Relaxed surfaces of NdSrGeAlO6 (R3)

Miller indices refer to the conventional cell with roughly a = 5.4 Å, c = 13.1 Å. A slab's termination, or an adsorbate's site, needn't be the most stable one. Unless it was free, the lattice is the bulk crystal's, which may come from another functional.

A (02-21) slab (5 Al, 5 Ge, 5 Nd, 30 O and 5 Sr atoms), relaxed in r2SCAN with the first 18 atoms held:
50
Lattice="5.3587 0 0 -2.6793 8.8343 0 0 0 26.8143" pbc="T T F"
O 1.455 2.775 11.243
Al 0 1.597 11.629
O 3.94 0.412 12.077
Sr 0 4.811 12.201
O 2.827 4.808 12.194
O 1.271 0.367 12.329
Ge 0 8.024 12.772
O 1.444 6.852 13.153
Nd 2.679 2.401 13.343
O -0.22 2.4 13.35
O -1.224 6.786 13.527
Al 2.679 5.608 13.914
O 1.261 4.423 14.361
O 0.148 8.819 14.479
Sr 2.679 8.822 14.485
O 3.95 4.378 14.614
Ge 0 3.201 15.057
O 1.444 2.029 15.437
O -0.196 1.175 7.401
Ge 2.736 8.638 8.388
O -1.16 7.698 8.557
O 2.416 3.073 8.823
Nd 0.083 3.091 8.864
O 1.414 7.62 8.976
Al -0.027 6.5 9.453
O -1.311 5.183 9.659
O 0.184 0.796 9.938
Sr 2.725 0.837 9.91
O 1.261 5.225 9.974
Ge 2.693 4.024 10.363
O 4.146 2.829 10.848
O -0.236 7.223 11.086
Nd 2.673 7.152 11.153
O 2.469 6.355 15.692
Nd 0.003 6.472 15.658
O 4.148 1.985 15.824
Al 2.667 0.793 16.249
O -1.388 8.333 16.594
O 0.184 4.09 16.69
O 1.222 8.326 16.841
Sr 2.729 3.972 16.858
Ge 2.652 7.236 17.463
Nd 0.054 1.625 17.947
O 2.452 1.553 17.924
O -1.259 6.045 17.879
O 1.386 6.005 18.193
Al 0.03 4.882 18.3
Sr -0.026 8.13 18.995
O 2.761 8.317 18.968
O -0.212 3.47 19.215

A (02-21) slab (10 Al, 10 Ge, 10 Nd, 60 O and 10 Sr atoms), relaxed in r2SCAN with the first 36 atoms held:
100
Lattice="5.3587 0 0 0 17.6686 0 0 0 26.949" pbc="T T F"
O 1.455 7.598 11.377
O 4.135 16.433 11.377
Al 0 6.42 11.764
Al 2.679 15.254 11.764
O 3.94 5.235 12.211
O 1.261 14.069 12.211
O 0.148 0.797 12.329
Sr 2.679 0.8 12.335
Sr 0 9.634 12.335
O 2.827 9.631 12.329
O 1.271 5.19 12.464
O 3.95 14.025 12.464
Ge 2.679 4.013 12.907
Ge 0 12.848 12.907
O 4.123 2.842 13.287
O 1.444 11.676 13.287
Nd 2.679 7.224 13.478
O 5.139 7.224 13.485
Nd 0 16.059 13.478
O 2.46 16.058 13.485
O 1.455 2.775 13.662
O 4.135 11.609 13.662
Al 0 1.597 14.048
Al 2.679 10.431 14.048
O 3.94 0.412 14.496
O 1.261 9.246 14.496
Sr 0 4.811 14.62
O 2.827 4.808 14.614
O 0.148 13.642 14.614
Sr 2.679 13.645 14.62
O 1.271 0.367 14.748
O 3.95 9.201 14.748
Ge 0 8.024 15.191
Ge 2.679 16.858 15.191
O 1.444 6.852 15.572
O 4.123 15.687 15.572
O 5.13 6.105 7.525
O 2.486 14.855 7.556
O 2.762 1.229 7.847
Sr 5.325 1.499 7.792
O 1.432 3.66 8.501
Ge 0.045 4.727 8.489
Ge 2.741 13.476 8.538
O 4.206 12.528 8.656
O 4.138 3.557 8.935
Nd 2.718 16.876 8.896
O 5.17 16.889 8.898
O 2.414 7.9 8.966
Nd 0.084 7.98 9.02
O 1.409 12.446 9.088
Al 2.656 2.35 9.341
Al 5.33 11.343 9.579
O 4.053 10.013 9.789
O 1.191 1.309 9.95
Sr 0.049 14.517 10.019
O 0.18 5.595 10.072
Sr 2.723 5.622 10.06
O 1.259 10.057 10.106
O 2.878 14.377 10.118
O 3.957 1.229 10.207
Ge 2.694 8.851 10.504
Ge 5.349 0.006 10.606
O 4.149 7.648 10.979
O 1.465 16.498 10.965
O 2.467 3.258 11.124
O 5.123 12.063 11.212
Nd 0.006 3.134 11.278
Nd 2.669 12.005 11.286
O 5.113 2.405 15.711
Nd 2.664 2.448 15.785
O 2.465 11.198 15.816
Nd 0.005 11.306 15.79
O 4.149 6.809 15.967
O 1.469 15.639 15.954
Al 5.343 14.447 16.382
Al 2.683 5.63 16.518
O 3.965 13.174 16.724
O 2.868 0.073 16.822
O 1.304 4.302 16.805
O 0.176 8.882 16.856
Sr 2.73 8.816 16.987
O 1.213 13.155 16.976
Sr 0.049 17.561 17.029
O 4.091 4.435 17.185
Ge 5.332 3.103 17.375
Ge 2.651 12.082 17.594
O 1.36 1.968 17.869
O 2.351 6.571 18.013
O 4.105 10.899 18.001
Nd 0.088 6.568 18.075
O 5.137 15.221 18.061
Nd 2.732 15.319 18.096
O 4.144 1.957 18.188
O 1.388 10.848 18.318
Al 2.714 0.949 18.43
Al 0.026 9.74 18.445
Sr 5.333 12.969 19.141
O 2.76 13.166 19.098
O 2.483 17.19 19.333
O 5.116 8.349 19.375

A (01-15) slab (5 Al, 5 Ge, 5 Nd, 30 O and 5 Sr atoms), relaxed in r2SCAN with the first 16 atoms held:
50
Lattice="5.3587 0 0 2.6793 8.8734 0 0 0 26.7989" pbc="T T F"
Al 2.679 8.807 11.644
O 4.123 1.312 12.122
Sr 2.679 5.579 12.215
O 5.507 5.582 12.209
O 1.455 0.981 12.309
Ge 2.679 2.35 12.786
O 3.94 3.664 13.288
O 1.271 3.44 13.413
O 2.46 7.988 13.358
Nd 5.359 7.994 13.354
Al 5.359 4.762 13.919
O 4.123 6.14 14.397
O 2.827 1.537 14.484
Sr 5.359 1.534 14.49
O 6.814 5.809 14.583
Ge 2.679 7.179 15.06
O 5.234 0.377 7.408
Ge 5.359 1.754 8.409
O 1.35 2.819 8.691
O 5.107 7.305 8.818
O 3.944 2.671 8.902
Nd 2.772 7.359 8.901
Al 2.659 3.895 9.476
O 6.886 5.35 9.716
Sr 2.687 0.716 9.955
O 5.511 0.751 9.958
O 4.092 5.016 9.998
Ge 5.374 6.37 10.367
O 6.667 7.687 10.952
O 2.436 3.148 11.102
O 3.957 7.499 11.126
Nd 5.332 3.25 11.182
O 3.966 8.467 15.527
Nd 2.693 3.882 15.649
O 5.135 4.011 15.693
O 6.666 8.274 15.723
Al 2.662 0.716 16.247
O 1.386 2.11 16.62
O 2.863 6.287 16.688
O 4.015 1.909 16.805
Sr 5.386 6.382 16.834
Ge 5.34 3.117 17.462
O 1.326 4.39 17.913
Nd 2.738 8.751 17.914
O 5.133 8.838 17.924
O 3.959 4.274 18.12
Al 2.671 5.485 18.292
O 5.46 2.034 18.96
Sr 2.66 2.205 18.978
O 2.505 6.911 19.204

A (01-18) slab (7 Al, 7 Ge, 7 Nd, 42 O and 7 Sr atoms), relaxed in r2SCAN with the first 26 atoms held:
70
Lattice="5.3587 0 0 0 13.1172 0 0 0 26.2052" pbc="T T F"
O 0.148 3.266 11.561
Sr 2.679 3.262 11.567
Al 2.679 6.54 11.564
Nd 2.679 9.821 11.569
O 5.139 9.815 11.571
Ge 2.679 13.1 11.569
O 3.94 1.19 12.291
O 1.444 7.815 12.274
O 1.271 0.948 12.376
O 4.135 7.456 12.4
Al 0 2.162 13.103
Nd 0 5.443 13.107
O 2.46 5.436 13.11
Ge 0 8.722 13.107
Sr 0 12.001 13.105
O 2.827 12.005 13.1
O 4.123 3.437 13.813
O 1.261 9.929 13.829
O 1.455 3.078 13.939
O 3.95 9.687 13.914
Nd 2.679 1.065 14.646
O 5.139 1.058 14.648
Ge 2.679 4.344 14.646
O 0.148 7.627 14.638
Sr 2.679 7.623 14.644
Al 2.679 10.901 14.641
O 2.785 1.268 7.33
O 2.567 7.645 7.422
Sr 2.66 12.266 8.134
Nd 2.8 5.575 8.59
O 5.104 5.552 8.562
Ge 2.666 8.823 8.644
O 0.153 12.312 8.628
Al 2.72 2.259 8.66
O 1.536 3.517 9.099
O 3.936 9.941 9.081
O 4.189 3.053 9.281
O 1.268 9.688 9.257
Ge 0.029 4.353 9.931
Al 0.018 11.018 9.877
O 2.459 1.063 10.021
O 2.845 7.637 10.036
Nd 5.35 0.962 10.059
Sr 0.015 7.634 10.057
O 1.295 5.582 10.719
O 3.937 5.328 10.84
O 4.075 12.144 10.766
O 1.449 11.814 10.9
O 3.929 5.569 15.336
O 1.422 12.157 15.331
O 4.067 11.85 15.45
O 1.285 5.29 15.479
Nd 0.002 9.925 16.051
Sr 0.025 3.244 16.213
O 2.851 3.228 16.157
O 2.443 9.814 16.209
Al 0.011 6.474 16.32
Ge 5.355 13.04 16.291
O 1.289 1.137 16.928
O 4.25 7.933 16.942
O 3.929 0.912 17.066
O 1.579 7.347 17.174
Al 2.667 2.046 17.534
Ge 2.736 8.615 17.579
O 0.121 11.743 17.578
O 5.047 5.303 17.665
Nd 2.809 5.174 17.756
Sr 2.66 11.849 17.899
O 2.549 3.213 18.75
O 2.759 9.625 18.918
